Relaxed structures: Pnma SrHfO3(010) on P4/nmm AgLaOS(001)

1 cell of SrHfO3(010) on 2 of AgLaOS(001), with [100] along [110]; the film is strained by −0.5% and −0.8% in the plane and +0.5% along its normal. The learned potential PET-MAD placed the film on the substrate, for up to three pairs of terminations. DFT then relaxed up to 6 Å on each side of the interface, with the rest of the substrate held and the rest of the film rigid, and the same atoms of each slab alone.

The interface (8 Ag, 10 Hf, 8 La, 38 O, 8 S and 10 Sr atoms), relaxed in r2SCAN+rVV10:
82
Lattice="4.0521 4.0521 0 -4.0521 4.0521 0 0 0 50.4" pbc="T T F"
Ag 0.002 4.048 6.583
Ag 0.002 8.1 6.583
S -0.01 2.021 7.786
S -0.01 6.073 7.786
La -2.028 4.052 9.435
La 2.024 4.052 9.435
O -0.001 4.051 10.626
O 4.051 4.051 10.626
O 2.026 2.026 10.651
O 2.025 6.078 10.651
La 0 2.026 11.881
La 0 6.078 11.881
S -2.026 4.052 13.416
S 2.026 4.052 13.416
Ag 0 0 15.154
Ag -2.026 2.026 15.154
Ag 2.026 2.026 15.154
Ag 0 4.052 15.154
S 0 2.026 16.892
S 0 6.078 16.892
La -2.026 4.052 18.428
La 2.026 4.052 18.428
O 4.045 4.049 19.647
O -0.005 4.057 19.657
O -2.021 6.078 19.666
O 2.025 6.079 19.68
La 0.027 2.025 20.879
La 0.018 6.084 20.894
S 1.685 3.948 22.705
S -2.505 4.099 22.688
Ag -1.324 1.939 23.677
Ag -1.154 5.987 23.769
O 0.615 5.955 25.254
O -0.937 3.493 25.382
Hf -2.967 3.938 25.44
Hf 1.065 3.955 25.438
O 1.323 1.895 25.748
O 3.102 4.183 25.765
O -2.779 3.628 27.449
Sr -0.814 1.992 27.469
O 0.835 4.173 27.453
Sr -0.855 6.09 27.453
O 1.385 1.917 29.218
O 3.125 4.234 29.258
Hf -2.959 3.945 29.509
Hf 1.101 3.941 29.509
O -0.929 3.65 29.771
O 0.808 5.969 29.798
Sr -1.048 1.84 31.55
O 1.411 3.717 31.549
O -3.153 4.278 31.549
Sr -1.011 5.849 31.549
O -0.931 3.66 33.32
O 0.816 5.972 33.301
Hf -2.957 3.946 33.596
Hf 1.097 3.946 33.596
O 1.377 1.92 33.892
O 3.122 4.233 33.873
Sr -0.814 1.999 35.644
O -2.76 3.614 35.644
O 0.781 4.173 35.644
Sr -0.851 6.09 35.643
O 1.38 1.919 37.397
O 3.123 4.234 37.414
Hf -2.956 3.946 37.691
Hf 1.096 3.946 37.691
O -0.93 3.659 37.967
O 0.817 5.972 37.988
Sr -1.045 1.827 39.716
O 1.414 3.746 39.731
O -3.143 4.274 39.731
Sr -1.025 5.854 39.719
O 0.707 5.971 41.549
O -0.931 3.555 41.553
Hf 1.116 3.946 41.823
Hf -2.956 3.966 41.822
O 1.501 1.92 42.042
O 3.123 4.351 42.037
Sr -0.865 2.136 43.699
Sr -0.711 6.032 43.701
O -2.823 3.606 43.83
O 0.757 4.082 43.83

The strained slab of Pnma SrHfO3(010) alone (10 Hf, 30 O and 10 Sr atoms), relaxed in r2SCAN+rVV10:
50
Lattice="4.0521 4.0521 0 -4.0521 4.0521 0 0 0 32" pbc="T T F"
O -0.921 3.817 6.718
O 0.97 5.978 6.681
Hf -2.901 3.916 6.99
Hf 1.075 4.001 6.989
O 1.186 1.923 7.182
O 3.128 4.036 7.187
Sr -0.824 1.95 8.822
Sr -0.898 6.069 8.814
O -2.724 3.64 8.932
O 0.815 4.196 8.931
O 1.397 1.924 10.669
O 3.13 4.246 10.691
Hf -2.958 3.948 10.989
Hf 1.102 3.94 10.989
O -0.922 3.671 11.264
O 0.827 5.976 11.282
Sr -1.042 1.847 13.018
O 1.417 3.724 13.017
O -3.147 4.285 13.017
Sr -1.005 5.856 13.017
O -0.925 3.667 14.788
O 0.822 5.979 14.769
Hf -2.951 3.953 15.064
Hf 1.102 3.953 15.064
O 3.128 4.24 15.34
O 1.382 1.927 15.359
Sr -0.808 2.006 17.112
O -2.754 3.621 17.111
O 0.787 4.18 17.112
Sr -0.845 6.097 17.111
O 1.386 1.927 18.865
O 3.129 4.241 18.882
Hf -2.95 3.953 19.159
Hf 1.102 3.953 19.159
O -0.925 3.666 19.435
O 0.823 5.979 19.456
Sr -1.04 1.834 21.184
O 1.42 3.753 21.199
O -3.137 4.281 21.199
Sr -1.019 5.862 21.186
O -0.926 3.562 23.02
O 0.712 5.978 23.017
Hf -2.95 3.973 23.29
Hf 1.122 3.953 23.29
O 1.507 1.927 23.51
O 3.129 4.359 23.505
Sr -0.859 2.143 25.166
Sr -0.705 6.039 25.169
O -2.817 3.613 25.298
O 0.762 4.089 25.298

The interface (8 Ag, 10 Hf, 8 La, 38 O, 8 S and 10 Sr atoms), relaxed in r2SCAN+rVV10:
82
Lattice="4.0521 4.0521 0 -4.0521 4.0521 0 0 0 51.2" pbc="T T F"
Ag 0.002 4.048 6.728
Ag 0.002 8.1 6.728
S -0.01 2.021 7.931
S -0.01 6.073 7.931
La -2.028 4.052 9.581
La 2.024 4.052 9.581
O 2.026 2.026 10.797
O -0.001 4.051 10.771
O 4.051 4.051 10.771
O 2.025 6.078 10.797
La 0 2.026 12.026
La 0 6.078 12.026
S -2.026 4.052 13.562
S 2.026 4.052 13.562
Ag 0 0 15.3
Ag -2.026 2.026 15.3
Ag 2.026 2.026 15.3
Ag 0 4.052 15.3
S 0 2.026 17.038
S 0 6.078 17.038
La -2.026 4.052 18.573
La 2.026 4.052 18.573
O 0.004 0.003 19.791
O 2.02 2.026 19.81
O 0.001 4.054 19.796
O 2.021 6.081 19.818
La -0.016 2.027 21.032
La -0.02 6.083 21.035
S 2.229 4.046 22.698
S -1.847 4.112 22.729
Ag 1.609 6.169 23.883
Ag 1.501 2.077 23.955
O 0.592 2.076 25.925
Sr -0.821 4.061 25.926
Sr 3.184 4.107 25.918
O 1.151 5.582 25.928
O -2.676 3.941 27.633
O -1.026 6.341 27.646
Hf 1.014 1.917 27.935
Hf 1.01 5.976 27.933
O -1.024 1.561 28.218
O 0.651 3.94 28.223
O 1.323 1.691 29.985
Sr -1.117 3.811 29.996
Sr 2.897 3.849 29.999
O 0.789 6.303 29.986
O 0.716 3.937 31.736
O -1.032 1.625 31.756
Hf 0.996 1.91 32.032
Hf 0.995 5.963 32.032
O -2.776 3.937 32.327
O -1.03 6.25 32.308
O 0.68 2.138 34.079
Sr 3.137 4.016 34.08
Sr -0.952 4.054 34.079
O 1.192 5.63 34.079
O -2.773 3.936 35.832
O -1.03 6.251 35.85
Hf 0.996 1.91 36.126
Hf 0.995 5.962 36.126
O -1.031 1.624 36.402
O 0.716 3.937 36.424
O 1.31 1.682 38.174
Sr -1.111 3.814 38.174
Sr 2.904 3.857 38.174
O 0.798 6.295 38.174
O -1.032 1.625 39.945
O 0.716 3.937 39.925
Hf 0.994 1.898 40.207
Hf 0.983 5.962 40.208
O -2.745 3.937 40.515
O -1.03 6.278 40.495
O 0.706 2.135 42.261
O 1.205 5.656 42.26
Sr -1.004 4.029 42.383
Sr 3.118 3.966 42.377
O -2.943 3.927 44.024
O -1.038 6.074 44.02
Hf 0.964 1.959 44.208
Hf 1.041 5.927 44.208
O -1.032 1.718 44.459
O 0.804 3.932 44.487

The strained slab of Pnma SrHfO3(010) alone (10 Hf, 30 O and 10 Sr atoms), relaxed in r2SCAN+rVV10:
50
Lattice="4.0521 4.0521 0 -4.0521 4.0521 0 0 0 32" pbc="T T F"
O 0.647 2.064 6.703
O 1.108 5.658 6.703
Sr -0.839 4.014 6.843
Sr 3.058 4.171 6.844
O -2.664 3.959 8.503
O -1.052 6.398 8.506
Hf 0.994 1.929 8.715
Hf 0.972 6.004 8.715
O -1.054 1.541 8.977
O 0.584 3.957 8.977
O 1.28 1.724 10.795
Sr -1.148 3.837 10.815
Sr 2.88 3.863 10.82
O 0.776 6.299 10.795
O 0.691 3.955 12.547
O -1.056 1.643 12.566
Hf 0.971 1.929 12.842
Hf 0.97 5.981 12.843
O -2.801 3.955 13.138
O -1.055 6.268 13.119
O 0.656 2.156 14.89
Sr 3.113 4.034 14.89
Sr -0.976 4.072 14.89
O 1.167 5.649 14.89
O -2.797 3.954 16.643
O -1.054 6.269 16.661
Hf 0.971 1.929 16.937
Hf 0.971 5.981 16.937
O -1.056 1.642 17.213
O 0.691 3.955 17.235
O 1.286 1.7 18.985
Sr -1.136 3.832 18.985
Sr 2.879 3.875 18.985
O 0.774 6.313 18.985
O 0.691 3.955 20.736
O -1.056 1.643 20.756
Hf 0.969 1.916 21.018
Hf 0.958 5.98 21.019
O -2.769 3.955 21.326
O -1.055 6.297 21.306
O 0.682 2.153 23.072
O 1.181 5.675 23.071
Sr -1.028 4.048 23.194
Sr 3.094 3.984 23.188
O -2.967 3.945 24.834
O -1.062 6.092 24.831
Hf 0.939 1.978 25.019
Hf 1.017 5.945 25.018
O -1.056 1.736 25.27
O 0.78 3.951 25.298
